Relaxed surfaces of CaTiO3 (I4/mcm)

Miller indices refer to the conventional cell with roughly a = 5.4 Å, c = 7.8 Å. A slab's termination, or an adsorbate's site, needn't be the most stable one. Unless it was free, the lattice is the bulk crystal's, which may come from another functional.

A (112) slab (8 Ca, 24 O and 8 Ti atoms), relaxed in r2SCAN with the first 16 atoms held:
40
Lattice="5.4176 0 0 0 7.576 0 0 0 25.8526" pbc="T T F"
O 3.067 5.682 11.268
Ti 2.769 0 11.572
Ca 0.06 1.894 11.572
Ti 2.769 3.788 11.572
Ca 0.06 5.682 11.572
O 2.471 1.894 11.877
O 4.154 0 12.926
O 4.154 3.788 12.926
O 1.445 4.214 12.926
O 1.445 7.15 12.926
O 0.418 1.894 13.976
Ti 0.12 0 14.28
Ca 2.829 1.894 14.28
Ti 0.12 3.788 14.28
Ca 2.829 5.682 14.28
O 5.24 5.682 14.585
O 3.67 3.774 7.854
O 1.781 7.432 7.912
O 0.227 1.918 8.498
Ca 2.64 1.939 8.817
Ti 5.147 3.718 8.815
Ti 0.298 7.571 8.843
Ca 2.811 5.676 8.925
O 5.25 5.697 8.896
O 3.842 0.332 10.013
O 1.579 3.8 10.041
O 4.281 3.407 10.376
O 1.104 0.025 10.469
O 1.785 3.763 15.383
O 4.027 0.381 15.477
O 4.465 3.456 15.839
O 1.31 7.564 15.812
Ca 0.078 5.688 16.927
Ti 3.16 0.07 17.038
Ca 0.249 1.849 17.035
Ti 2.591 3.793 17.01
O 3.057 5.667 16.957
O 2.663 1.87 17.355
O 1.108 3.932 17.94
O 4.637 0.014 17.998

A (112) slab (12 Ca, 36 O and 12 Ti atoms), relaxed in r2SCAN with the first 24 atoms held:
60
Lattice="5.4176 0 0 0 7.576 0 0 0 31.2688" pbc="T T F"
O 1.505 0 12.926
O 4.214 0.426 12.926
O 4.214 3.362 12.926
O 1.505 3.788 12.926
O 3.187 5.682 13.976
Ti 2.89 0 14.28
Ca 0.181 1.894 14.28
Ti 2.89 3.788 14.28
Ca 0.181 5.682 14.28
O 2.592 1.894 14.585
O 4.274 0 15.634
O 4.274 3.788 15.634
O 1.565 4.214 15.634
O 1.565 7.15 15.634
O 0.539 1.894 16.684
Ti 0.241 0 16.988
Ca 2.95 1.894 16.988
Ti 0.241 3.788 16.988
Ca 2.95 5.682 16.988
O 5.361 5.682 17.293
O 1.625 0 18.343
O 4.334 0.426 18.343
O 4.334 3.362 18.343
O 1.625 3.788 18.343
O 0.953 0.019 7.897
O 0.953 3.769 7.897
O 3.067 5.682 8.372
O 2.864 1.894 8.807
Ti 2.458 3.861 8.779
Ti 2.458 7.504 8.779
Ca 5.285 1.894 8.881
Ca 5.339 5.682 8.898
O 4.309 3.819 10.085
O 4.309 7.545 10.085
O 1.634 4.194 10.355
O 1.634 7.17 10.355
O 0.45 1.894 11.21
Ti 0.062 0.007 11.545
Ca 2.775 1.894 11.541
Ti 0.062 3.781 11.545
Ca 2.838 5.682 11.657
O 5.249 5.682 11.862
O 3.256 5.682 19.401
Ca 0.265 1.894 19.622
Ti 2.979 3.801 19.729
Ca 0.299 5.682 19.664
Ti 2.979 7.563 19.729
O 2.777 1.894 19.992
O 4.691 3.827 20.835
O 4.691 7.537 20.835
O 1.926 4.047 21.257
O 1.926 7.317 21.257
Ca 2.856 1.894 22.338
Ti 0.04 3.803 22.477
Ti 0.04 7.561 22.477
O 0.579 1.894 22.594
Ca 2.831 5.682 22.639
O 0.471 5.682 22.876
O 3.947 0.07 23.358
O 3.947 3.718 23.358

A (100) slab (12 Ca, 36 O and 12 Ti atoms), relaxed in r2SCAN with the first 24 atoms held:
60
Lattice="5.357 0 0 0 7.7464 0 0 0 30.4891" pbc="T T F"
O 4.319 0 12.265
O 1.038 3.873 12.265
O 1.64 0 12.867
O 3.717 3.873 12.867
Ti 0 0 13.905
O 0 1.937 13.905
Ca 2.679 1.937 13.905
Ti 0 3.873 13.905
O 0 5.81 13.905
Ca 2.679 5.81 13.905
O 3.717 0 14.944
O 1.64 3.873 14.944
O 1.038 0 15.546
O 4.319 3.873 15.546
Ti 2.679 0 16.584
Ca 0 1.937 16.584
O 2.679 1.937 16.584
Ti 2.679 3.873 16.584
Ca 0 5.81 16.584
O 2.679 5.81 16.584
O 4.319 0 17.622
O 1.038 3.873 17.622
O 1.64 0 18.224
O 3.717 3.873 18.224
O 1.676 0 7.607
O 3.681 3.873 7.607
O 0 1.937 8.547
Ca 2.679 1.937 8.52
O 0 5.81 8.547
Ca 2.679 5.81 8.52
Ti 0.231 0 8.616
Ti 5.126 3.873 8.616
O 3.679 0 9.53
O 1.678 3.873 9.53
O 1.002 0 10.26
O 4.355 3.873 10.26
Ti 2.75 0 11.193
O 2.679 1.937 11.21
Ti 2.607 3.873 11.193
O 2.679 5.81 11.21
Ca 0 1.937 11.257
Ca 0 5.81 11.257
Ca 2.679 1.937 19.232
Ca 2.679 5.81 19.232
Ti 0.071 0 19.296
O 0 1.937 19.279
Ti 5.286 3.873 19.296
O 0 5.81 19.279
O 3.68 0 20.229
O 1.677 3.873 20.229
O 1 0 20.959
O 4.357 3.873 20.959
Ti 2.909 0 21.873
O 2.679 1.937 21.942
Ti 2.448 3.873 21.873
O 2.679 5.81 21.942
Ca 0 1.937 21.97
Ca 0 5.81 21.97
O 4.355 0 22.882
O 1.002 3.873 22.882
